Relaxed structures from a DFT study of randomly placed Hf atoms on Al sites in Al3Hf (I4/mmm); D022 structure, 6.2 per 100 lattice sites, or 8% of the Al sites

They can include metastable forms, forms that only their symmetry keeps from distorting, and reference structures, such as a clean host or a free molecule. Many lattices were held, and may come from another functional. Learned potentials proposed many of the starting structures, and made any amorphous part.

A periodic cell (132 Al and 60 Hf atoms), relaxed in PBEsol with the lattice free:
192
Lattice="-7.9563 7.9452 -8.8082 3.9836 11.9153 8.8014 11.9353 3.9787 -8.8034" pbc="T T T"
Al 7.933 7.96 -13.204
Hf 2.061 9.875 -13.25
Hf 5.937 9.958 -13.234
Al 3.96 11.949 -13.222
Hf 5.948 13.918 -13.194
Hf 5.892 17.826 -13.135
Al 2.017 12.037 -11.053
Al 4.004 13.902 -11.055
Al 2.128 7.885 -11.037
Hf 5.899 8.01 -11.009
Hf 0.096 9.905 -11.029
Al 3.9 10.04 -10.989
Al 7.995 9.969 -11.032
Al 6.002 11.909 -11.008
Al 7.993 13.858 -11.008
Al 6.02 15.823 -10.983
Al 3.943 17.85 -10.986
Hf -0.002 11.952 -8.869
Hf 6.021 17.846 -8.861
Hf 8.021 19.94 -8.864
Al 5.986 6.005 -8.789
Al 9.937 5.988 -8.842
Hf -4.07 8.021 -8.779
Hf 0.105 7.997 -8.807
Hf 3.985 7.984 -8.773
Hf 7.967 7.985 -8.793
Al -1.984 9.934 -8.823
Al 2.006 9.993 -8.756
Al 5.985 9.971 -8.756
Al 9.947 9.959 -8.846
Hf 7.993 11.934 -8.821
Hf 3.976 11.965 -8.819
Al 1.966 13.906 -8.84
Al 5.996 13.901 -8.775
Hf 3.944 15.807 -8.841
Hf 8.072 15.79 -8.82
Al 0.025 5.982 -6.652
Al -1.97 7.96 -6.65
Al 8.003 17.874 -6.653
Al 5.928 19.841 -6.651
Al 9.972 4.023 -6.6
Al 5.958 4.052 -6.568
Al -4.017 5.951 -6.626
Al 4.022 6.035 -6.593
Al 7.948 6.034 -6.599
Al 11.943 5.998 -6.641
Al -6.022 7.934 -6.595
Al 2.025 7.976 -6.616
Al 5.97 8.011 -6.576
Al 9.941 7.993 -6.634
Al 0.01 9.946 -6.613
Al 11.919 9.947 -6.606
Hf -4.008 9.996 -6.586
Al 3.992 10.011 -6.574
Al 7.967 9.993 -6.612
Al -1.926 11.943 -6.632
Al 1.955 11.883 -6.621
Al 5.995 11.923 -6.616
Al 9.978 11.913 -6.626
Al -3.992 13.833 -6.552
Al 8.017 13.849 -6.614
Al 0.029 13.898 -6.636
Hf 3.929 13.943 -6.587
Al 6.09 15.848 -6.643
Al -1.978 15.866 -6.576
Al 9.974 15.879 -6.603
Al 1.909 15.993 -6.612
Al 4.062 17.673 -6.616
Hf 2.096 19.68 -6.603
Al 9.947 19.858 -6.642
Al 7.943 21.852 -6.628
Hf -1.985 5.949 -4.476
Al -0.002 7.93 -4.452
Al 7.987 19.817 -4.498
Al -0.002 3.973 -4.439
Al 4.025 3.969 -4.361
Hf 7.961 4.039 -4.424
Hf 1.999 5.981 -4.399
Hf 5.904 6.12 -4.371
Hf 10.012 6.064 -4.447
Al -3.97 7.95 -4.427
Al 3.945 8 -4.361
Al 7.981 7.982 -4.434
Al 11.932 7.968 -4.418
Hf -1.959 9.92 -4.42
Hf 1.969 9.919 -4.407
Hf 5.974 9.93 -4.381
Hf 9.979 9.939 -4.414
Al 0.025 11.883 -4.431
Al 3.976 11.941 -4.362
Al 7.981 11.91 -4.412
Al 11.938 11.928 -4.408
Hf -1.908 13.821 -4.401
Hf 1.939 13.922 -4.396
Hf 5.986 13.886 -4.415
Hf 9.983 13.907 -4.425
Al -0.047 15.899 -4.401
Al 7.987 15.867 -4.413
Al 11.927 15.92 -4.392
Hf 6.002 17.827 -4.448
Hf 9.947 17.859 -4.424
Al 4.026 19.816 -4.369
Hf 2.027 21.724 -4.374
Al -3.972 11.908 -4.32
Al 3.997 15.855 -4.301
Hf 2.007 17.82 -4.305
Al 0.044 19.828 -4.324
Al -1.976 15.888 -2.25
Al -0.044 2.027 -2.219
Al 3.971 2.017 -2.18
Al -2.018 3.994 -2.241
Al 1.972 3.986 -2.174
Al 5.937 4.024 -2.225
Al -0.012 5.946 -2.235
Al 3.959 5.976 -2.177
Al 7.926 6.04 -2.243
Al -1.978 7.918 -2.247
Al 1.967 7.937 -2.194
Al 9.941 7.929 -2.215
Al 0.008 9.901 -2.222
Al 3.914 9.889 -2.167
Al 8.005 9.883 -2.207
Al -1.964 11.878 -2.225
Al 1.988 11.881 -2.219
Hf 5.98 11.9 -2.165
Al 9.935 11.945 -2.244
Al 13.908 11.958 -2.204
Al -3.928 13.878 -2.21
Al 0.006 13.873 -2.214
Al 3.942 13.879 -2.18
Al 8.023 13.929 -2.234
Al 11.924 13.938 -2.187
Al 1.995 15.847 -2.159
Al 5.984 15.847 -2.215
Al 9.979 15.9 -2.179
Al 13.898 15.932 -2.203
Al 7.948 17.813 -2.217
Al -0.043 17.894 -2.15
Al 4.062 17.915 -2.172
Al 11.946 17.893 -2.198
Al 5.933 8.008 -2.148
Al 1.97 19.86 -2.126
Al 9.963 9.899 -0.11
Al 1.939 2.044 -0.005
Hf -0.045 4.004 -0.024
Hf 3.972 4.017 0.003
Al 1.958 5.957 0.026
Al 5.958 5.975 0.002
Hf 0.008 7.921 -0.014
Hf 7.932 7.935 -0.001
Al -1.931 9.88 -0.034
Al 1.958 9.894 0.017
Al 5.918 9.897 0.044
Hf -0.002 11.913 -0.016
Hf 3.906 11.877 0.017
Hf 7.964 11.869 0.001
Hf 11.919 11.955 -0.034
Al -2.018 13.871 -0.029
Al 1.967 13.907 0.015
Al 9.976 13.893 0.032
Al 13.922 13.928 -0.013
Hf -0.099 15.812 -0.031
Hf 4.046 15.83 -0.007
Hf 8.006 15.892 0.009
Hf 11.957 15.924 0.031
Hf 15.886 15.905 -0.016
Al -1.994 17.905 0
Hf 1.974 17.853 -0.005
Al 6.011 17.857 -0.001
Hf 3.945 7.91 0.082
Al 5.994 13.839 0.059
Al 1.911 4.029 2.2
Al 1.94 7.931 2.239
Al -0.011 9.919 2.188
Al 3.952 9.937 2.23
Al 7.866 9.913 2.228
Al 1.952 11.912 2.199
Al 5.894 11.905 2.217
Hf 8.036 13.793 2.236
Al -0.015 13.904 2.195
Al 3.935 13.867 2.195
Al 11.935 13.92 2.2
Al 1.991 15.854 2.165
Hf 6.026 15.853 2.219
Hf 3.988 7.944 4.379
Hf 1.908 9.992 4.409
Hf 6.002 10.013 4.438
Al 3.932 11.919 4.389
Hf 1.971 13.917 4.379
Hf 5.958 13.877 4.434
Al 3.959 9.982 6.569
Al 5.931 11.962 6.625

A periodic cell (132 Al and 60 Hf atoms), relaxed in PBEsol with the lattice free:
192
Lattice="13.9403 -1.9829 -4.3978 -1.9848 5.9619 -13.1782 5.9785 13.9193 4.3929" pbc="T T T"
Al 9.852 3.969 -15.397
Hf 11.954 5.87 -15.378
Al 7.96 5.984 -15.403
Hf 5.967 9.948 -13.258
Al 7.932 4.061 -13.153
Hf 2.036 5.98 -13.214
Hf 5.982 6.022 -13.186
Hf 9.927 6.011 -13.184
Hf 13.945 5.975 -13.18
Al 3.987 7.971 -13.229
Al 7.972 8.005 -13.21
Al 11.954 7.966 -13.233
Hf 13.961 9.937 -13.181
Hf 9.985 9.962 -13.192
Al 8.011 11.893 -13.18
Al 11.981 11.929 -13.169
Al 15.927 11.927 -13.18
Hf 13.965 13.924 -13.156
Al 15.902 15.939 -13.172
Al 11.892 4.044 -13.038
Al 0.1 5.932 -11.06
Al 11.917 2.04 -11.001
Al 2.073 4.05 -10.962
Al 9.948 4.041 -10.986
Al 13.941 4.03 -10.973
Al 4.004 6.042 -11.001
Al 7.987 6.039 -10.974
Al 11.923 6.018 -10.96
Al 1.988 7.982 -11.033
Al 5.971 8.017 -10.995
Al 9.987 8.016 -11.025
Al 13.94 7.954 -11.001
Al 0.014 9.931 -10.996
Al 3.97 9.931 -11.022
Al 7.982 9.938 -11.018
Al 11.979 9.935 -10.999
Al 1.977 11.901 -10.987
Al 5.954 11.863 -10.986
Al 10.001 11.856 -10.966
Al 13.975 11.915 -11.012
Al 3.987 13.865 -10.994
Al 12.015 13.913 -10.964
Al 15.926 13.968 -10.974
Al 13.916 15.945 -10.984
Al 17.86 16.043 -10.966
Al 11.949 17.928 -10.973
Al 5.973 4.08 -10.933
Al 7.945 13.886 -10.937
Al 9.998 15.949 -10.93
Hf 10.021 13.879 -8.887
Al 6.011 17.901 -8.852
Al 9.942 2.009 -8.764
Hf 11.984 3.955 -8.818
Hf 0.013 4.149 -8.791
Hf 4.007 4.16 -8.773
Al 2.015 6.039 -8.822
Al 10.016 6.001 -8.832
Al 13.955 5.955 -8.792
Hf 3.961 7.977 -8.81
Hf 7.973 7.998 -8.777
Hf 11.998 7.979 -8.812
Al 1.991 9.948 -8.846
Al 5.928 9.938 -8.783
Al 13.98 9.876 -8.806
Al 9.985 9.979 -8.755
Hf 3.95 11.932 -8.825
Hf 7.889 11.879 -8.811
Hf 12.123 11.873 -8.802
Hf 15.844 11.873 -8.813
Al 5.938 13.939 -8.776
Al 13.951 13.965 -8.773
Hf 17.9 13.975 -8.763
Hf 3.957 15.938 -8.836
Hf 7.96 15.937 -8.755
Hf 15.821 16.027 -8.777
Al 9.986 17.937 -8.76
Hf 8.005 4.077 -8.748
Al 5.981 6.042 -8.73
Hf 12.013 15.999 -8.713
Al 3.991 1.975 -6.662
Al 10.105 11.88 -6.675
Al 12.001 1.924 -6.625
Al 7.958 1.989 -6.608
Al 13.941 3.938 -6.585
Al 2.005 4.034 -6.627
Al 5.955 4.018 -6.578
Hf 10.037 4.051 -6.577
Al 15.903 5.939 -6.591
Al 3.959 6.033 -6.58
Al 12.092 5.973 -6.605
Hf 10.027 7.935 -6.598
Al 13.957 7.925 -6.573
Al 1.976 7.973 -6.603
Al 5.927 7.985 -6.557
Al 15.873 9.84 -6.607
Al 3.955 9.911 -6.612
Al 12.072 9.939 -6.601
Al 2.005 11.885 -6.61
Al 5.823 11.945 -6.614
Al 14.017 11.91 -6.563
Hf 17.824 11.89 -6.608
Al 7.985 13.803 -6.598
Al 3.904 13.913 -6.603
Al 12 13.882 -6.596
Al 15.883 14.001 -6.627
Al 9.958 15.893 -6.571
Hf 5.952 15.954 -6.57
Al 7.885 6.022 -6.511
Hf 7.92 10.059 -6.519
Al 13.973 15.956 -6.535
Al 11.977 -0.044 -4.45
Hf 5.892 1.926 -4.464
Hf 2.021 1.984 -4.486
Hf 17.94 13.929 -4.465
Al 7.935 0.002 -4.447
Hf 10.02 1.928 -4.427
Hf 13.945 1.951 -4.412
Al 15.91 3.924 -4.389
Al 0.028 3.951 -4.433
Al 3.972 3.979 -4.423
Hf 1.974 5.947 -4.404
Hf 13.982 5.944 -4.363
Hf 5.86 6.045 -4.358
Hf 10.057 6.024 -4.353
Al 3.92 7.946 -4.366
Al 15.933 7.93 -4.356
Al 7.962 7.964 -4.398
Al 12.031 7.965 -4.356
Hf 1.98 9.895 -4.399
Hf 10.018 9.929 -4.357
Hf 13.996 9.924 -4.361
Hf 17.868 9.979 -4.373
Al 3.913 11.893 -4.411
Al 12.037 11.882 -4.401
Hf 9.971 13.696 -4.423
Hf 5.95 13.788 -4.383
Hf 13.991 13.863 -4.41
Hf 8.013 15.907 -4.365
Hf 11.907 15.899 -4.43
Hf 7.943 3.99 -4.331
Al 11.983 3.962 -4.349
Hf 5.907 9.91 -4.317
Al 15.936 11.937 -4.311
Al 7.949 11.825 -4.139
Al 0.024 1.958 -2.266
Al 5.984 15.934 -2.258
Al 5.975 0.002 -2.221
Al 3.98 1.986 -2.244
Al 7.938 1.967 -2.242
Al 11.964 2.008 -2.209
Al 1.989 3.926 -2.223
Al 5.917 3.971 -2.237
Al 9.999 3.975 -2.208
Al 13.969 3.957 -2.182
Al 3.927 5.939 -2.198
Al 15.918 5.95 -2.174
Al 7.95 6.001 -2.217
Al 12.017 5.972 -2.175
Al 13.97 7.947 -2.161
Al 17.889 7.945 -2.207
Al 3.934 9.917 -2.154
Al 12.009 9.892 -2.169
Al 15.923 9.956 -2.17
Al 10.013 11.856 -2.169
Al 13.937 11.907 -2.187
Al 17.926 11.955 -2.185
Al 7.986 13.887 -2.21
Al 11.971 13.87 -2.249
Al 15.926 13.911 -2.231
Al 5.946 7.915 -2.143
Al 10.005 7.935 -2.143
Al 7.993 9.849 -2.109
Al 5.98 11.879 -2.122
Al 5.987 13.915 -0.077
Al 2.002 1.968 -0.038
Hf 3.99 3.976 -0.042
Al 5.963 5.958 -0.01
Hf 8.054 7.841 0.028
Hf 3.884 7.86 0.014
Hf 5.981 9.89 0.049
Al 9.969 9.917 0.041
Al 13.946 9.939 0.038
Hf 11.953 11.912 0.007
Hf 8.047 11.977 -0.005
Hf 15.893 11.956 -0.011
Al 9.971 13.907 -0.036
Hf 11.967 7.947 0.094
Al 8 9.932 2.167
Al 9.97 11.945 2.205
Al 6 11.979 2.153
Al 7.999 13.954 2.163
Hf 5.988 13.886 4.339

A periodic cell (132 Al and 60 Hf atoms), relaxed in PBEsol with the lattice free:
192
Lattice="-1.9885 -13.9032 -4.4156 13.9087 -1.9844 -4.4165 5.9588 -5.9572 13.2452" pbc="T T T"
Al 9.98 -15.877 -6.595
Al 8.005 -13.929 -6.626
Al 11.859 -13.823 -6.597
Al 9.844 -11.963 -6.601
Hf 11.94 -9.991 -6.601
Hf 13.915 -17.819 -4.387
Al 7.944 -15.895 -4.413
Hf 1.944 -13.888 -4.409
Hf 5.953 -13.925 -4.386
Hf 9.922 -13.933 -4.382
Al 7.928 -11.963 -4.365
Al 11.919 -11.968 -4.381
Al 3.96 -11.91 -4.413
Hf 5.968 -9.957 -4.38
Hf 9.89 -9.951 -4.401
Al 11.956 -7.98 -4.397
Al 7.933 -7.93 -4.358
Hf 9.974 -5.938 -4.436
Al 11.945 -3.956 -4.415
Al 11.923 -15.873 -4.322
Hf 7.949 -2.024 -2.254
Al 11.913 -17.8 -2.192
Al 5.952 -15.886 -2.197
Al 9.916 -15.871 -2.179
Al 13.928 -15.881 -2.158
Hf -0.064 -13.891 -2.199
Al 3.985 -13.887 -2.196
Al 7.936 -13.92 -2.199
Al 11.912 -13.925 -2.198
Al 9.888 -11.994 -2.188
Al 13.954 -12.007 -2.203
Al 2.026 -11.916 -2.166
Al 5.962 -11.939 -2.169
Al 0.047 -10.052 -2.203
Al 3.981 -9.977 -2.199
Al 7.954 -9.961 -2.18
Hf 11.912 -9.976 -2.219
Al 1.97 -7.956 -2.221
Al 5.936 -7.979 -2.209
Al 9.911 -7.958 -2.21
Hf 13.964 -7.848 -2.172
Al 3.975 -5.974 -2.216
Hf 7.955 -5.895 -2.233
Al 11.856 -5.912 -2.186
Al 5.841 -3.959 -2.236
Al 13.865 -4.046 -2.195
Al 10.032 -3.932 -2.214
Al 9.954 -17.819 0.007
Al 13.903 -17.833 0.003
Hf 4.005 -15.89 0.016
Hf 7.941 -15.887 -0.002
Hf 11.916 -15.856 0.01
Hf 15.888 -15.898 0.015
Al 2.014 -13.899 -0.019
Al 5.973 -13.908 0.017
Al 9.907 -13.904 0.005
Al 13.93 -13.925 -0.012
Hf 0.019 -11.958 0.04
Hf 11.933 -11.963 -0.01
Hf 4.006 -11.935 0.029
Hf 7.927 -11.921 0.02
Al 2.026 -9.987 0.016
Al 9.928 -9.971 0.013
Al 13.932 -9.955 -0.04
Al 5.952 -9.937 0.01
Hf 0.058 -7.975 0.012
Hf 3.963 -7.961 -0.013
Hf 11.913 -7.965 0.028
Hf 7.94 -7.939 0.034
Al 5.939 -5.964 -0.019
Al 2.002 -5.944 -0.043
Al 9.929 -5.928 0.038
Hf 0.003 -3.959 -0.012
Hf 3.947 -3.968 -0.016
Hf 7.928 -3.969 0.03
Hf 11.934 -3.929 0.032
Al 1.965 -1.966 -0.034
Al 5.931 -1.991 -0.021
Hf 15.897 -19.802 0.055
Al 13.92 -5.919 0.111
Al 13.885 -19.839 2.214
Al 7.94 -17.853 2.184
Al 11.913 -17.851 2.17
Al 15.88 -17.838 2.231
Al 5.976 -15.861 2.214
Al 9.93 -15.855 2.204
Al 13.879 -15.872 2.204
Al 2.006 -15.836 2.215
Al 3.992 -13.916 2.223
Al 7.941 -13.902 2.194
Al 11.922 -13.884 2.191
Al 15.89 -13.936 2.219
Al 2.017 -11.968 2.207
Al 5.963 -11.942 2.206
Al 9.915 -11.923 2.174
Al 13.959 -11.889 2.162
Al 3.969 -9.959 2.186
Al 7.936 -9.952 2.213
Al 11.929 -9.996 2.212
Al 16.047 -10.011 2.192
Al 1.982 -7.998 2.206
Hf 14.001 -7.976 2.229
Al 5.944 -7.928 2.179
Al 9.97 -7.946 2.223
Al 3.915 -5.943 2.17
Al 7.942 -5.915 2.238
Al 11.946 -5.91 2.201
Al 15.922 -5.838 2.226
Al 5.931 -3.944 2.204
Al 9.951 -3.942 2.201
Al 2.061 -3.837 2.212
Al 4.021 -1.972 2.211
Al 3.992 -7.99 4.232
Al 11.946 -11.943 4.347
Hf 17.854 -21.825 4.419
Al 11.919 -19.87 4.415
Al 15.894 -19.823 4.442
Hf 9.923 -17.867 4.363
Hf 13.897 -17.858 4.387
Hf 17.875 -17.864 4.415
Hf 5.931 -17.848 4.389
Al 7.934 -15.871 4.382
Al 11.899 -15.883 4.389
Al 15.904 -15.885 4.427
Al 3.976 -15.848 4.426
Hf 5.973 -13.875 4.403
Hf 9.925 -13.878 4.376
Hf 13.897 -13.913 4.373
Al 3.951 -11.978 4.411
Al 15.901 -11.954 4.43
Al 7.962 -11.917 4.405
Hf 2.023 -9.991 4.402
Hf 5.899 -10.026 4.397
Hf 10.005 -10.01 4.405
Hf 13.934 -9.944 4.418
Hf 7.953 -7.936 4.383
Al 11.943 -7.943 4.419
Hf 2.067 -5.935 4.431
Hf 5.856 -5.868 4.406
Hf 10.021 -5.874 4.403
Hf 13.907 -5.921 4.405
Al 7.962 -3.971 4.439
Al 3.964 -3.873 4.448
Hf 17.875 -9.935 4.471
Al 15.903 -7.905 4.517
Al 9.895 -19.91 6.624
Hf 7.964 -17.864 6.602
Hf 11.911 -17.879 6.623
Al 3.998 -17.835 6.646
Al 5.938 -15.825 6.614
Al 9.927 -15.821 6.62
Al 13.94 -15.815 6.621
Al 11.852 -13.983 6.608
Al 3.968 -13.909 6.606
Al 7.96 -13.925 6.596
Al 15.924 -13.921 6.628
Al 5.981 -11.965 6.636
Hf 13.875 -11.987 6.617
Al 9.942 -11.927 6.602
Al 17.903 -11.945 6.624
Al 3.936 -10.066 6.634
Al 7.94 -9.959 6.58
Al 11.916 -9.882 6.619
Al 15.904 -9.889 6.628
Hf 5.792 -7.929 6.563
Al 9.939 -7.936 6.574
Al 13.909 -7.917 6.615
Al 17.926 -7.914 6.644
Al 11.944 -5.953 6.612
Al 7.947 -5.929 6.582
Al 3.869 -5.84 6.699
Al 5.954 -3.941 6.652
Al 13.887 -9.892 8.747
Al 5.97 -17.881 8.799
Hf 7.933 -15.876 8.839
Al 5.951 -13.906 8.801
Al 9.921 -13.937 8.82
Hf 3.982 -11.953 8.835
Hf 7.972 -11.942 8.798
Hf 11.837 -11.922 8.814
Al 5.966 -9.948 8.788
Al 9.884 -9.919 8.77
Hf 7.91 -7.947 8.767
Hf 11.855 -7.921 8.79
Hf 15.956 -7.921 8.821
Al 5.934 -5.949 8.816
Al 9.881 -5.927 8.784
Al 5.993 -11.907 11.011
Al 7.928 -9.963 10.997
Al 9.876 -7.927 11.012
Al 7.885 -5.956 10.983
Al 5.989 -7.949 11.053
